Relaxed crystal structures

Ac2Fe2O3Se2 (I4/mmm), relaxed in r2SCAN:
{"group": "I4/mmm", "cell": {"a": 4.145, "c": 19.225}, "sites": [["Ac", "4e", 0, 0, 0.1816], ["Fe", "4c", 0, 0.5, 0], ["O", "2a", 0, 0, 0], ["Se", "4e", 0, 0, 0.4088], ["O", "4d", 0, 0.5, 0.25]]}

La2Fe2O3S2 (I4/mmm), relaxed in r2SCAN:
{"group": "I4/mmm", "cell": {"a": 4.027, "c": 18.016}, "sites": [["La", "4e", 0, 0, 0.1809], ["Fe", "4c", 0, 0.5, 0], ["O", "2a", 0, 0, 0], ["S", "4e", 0, 0, 0.408], ["O", "4d", 0, 0.5, 0.25]]}

KFeO (I4/mmm), relaxed in r2SCAN:
{"group": "I4/mmm", "cell": {"a": 9.396, "c": 5.626}, "sites": [["K", "8j", 0.1923, 0.5, 0], ["Fe", "8h", 0.1387, 0.1387, 0], ["O", "8i", 0.276, 0, 0]]}

La2Fe2O3Te2 (I4/mmm), relaxed in r2SCAN:
{"group": "I4/mmm", "cell": {"a": 4.122, "c": 20.566}, "sites": [["La", "4e", 0, 0, 0.1914], ["Fe", "4c", 0, 0.5, 0], ["O", "2a", 0, 0, 0], ["Te", "4e", 0, 0, 0.4026], ["O", "4d", 0, 0.5, 0.25]]}

Fe2RuH6 (I4/mmm), relaxed in r2SCAN:
{"group": "I4/mmm", "cell": {"a": 4.668, "c": 5.863}, "sites": [["Fe", "4d", 0, 0.5, 0.25], ["Ru", "2a", 0, 0, 0], ["H", "8h", 0.2546, 0.2546, 0], ["H", "4e", 0, 0, 0.2803]]}

K2FeF4 (I4/mmm), relaxed in r2SCAN:
{"group": "I4/mmm", "cell": {"a": 4.173, "c": 12.801}, "sites": [["K", "4e", 0, 0, 0.3589], ["Fe", "2a", 0, 0, 0], ["F", "4c", 0, 0.5, 0], ["F", "4e", 0, 0, 0.1559]]}

Na4FeOF4 (I4/mmm), relaxed in r2SCAN:
{"group": "I4/mmm", "cell": {"a": 3.133, "c": 23.204}, "sites": [["Fe", "2a", 0, 0, 0], ["O", "2b", 0, 0, 0.5], ["F", "4e", 0, 0, 0.099], ["Na", "4e", 0, 0, 0.1998], ["F", "4e", 0, 0, 0.3002], ["Na", "4e", 0, 0, 0.4009]]}

Ca2NiFeO4 (I4/mmm), relaxed in r2SCAN:
{"group": "I4/mmm", "cell": {"a": 5.404, "c": 6.359}, "sites": [["Ca", "4d", 0, 0.5, 0.25], ["Fe", "2a", 0, 0, 0], ["Ni", "2b", 0, 0, 0.5], ["O", "8h", 0.2446, 0.2446, 0]]}

Ca2FeCrO4 (I4/mmm), relaxed in r2SCAN:
{"group": "I4/mmm", "cell": {"a": 5.516, "c": 6.382}, "sites": [["Ca", "4d", 0, 0.5, 0.25], ["Fe", "2a", 0, 0, 0], ["Cr", "2b", 0, 0, 0.5], ["O", "8h", 0.2503, 0.2503, 0]]}

Ca2FePdO4 (I4/mmm), relaxed in r2SCAN:
{"group": "I4/mmm", "cell": {"a": 5.563, "c": 6.385}, "sites": [["Ca", "4d", 0, 0.5, 0.25], ["Fe", "2a", 0, 0, 0], ["Pd", "2b", 0, 0, 0.5], ["O", "8h", 0.2418, 0.2418, 0]]}
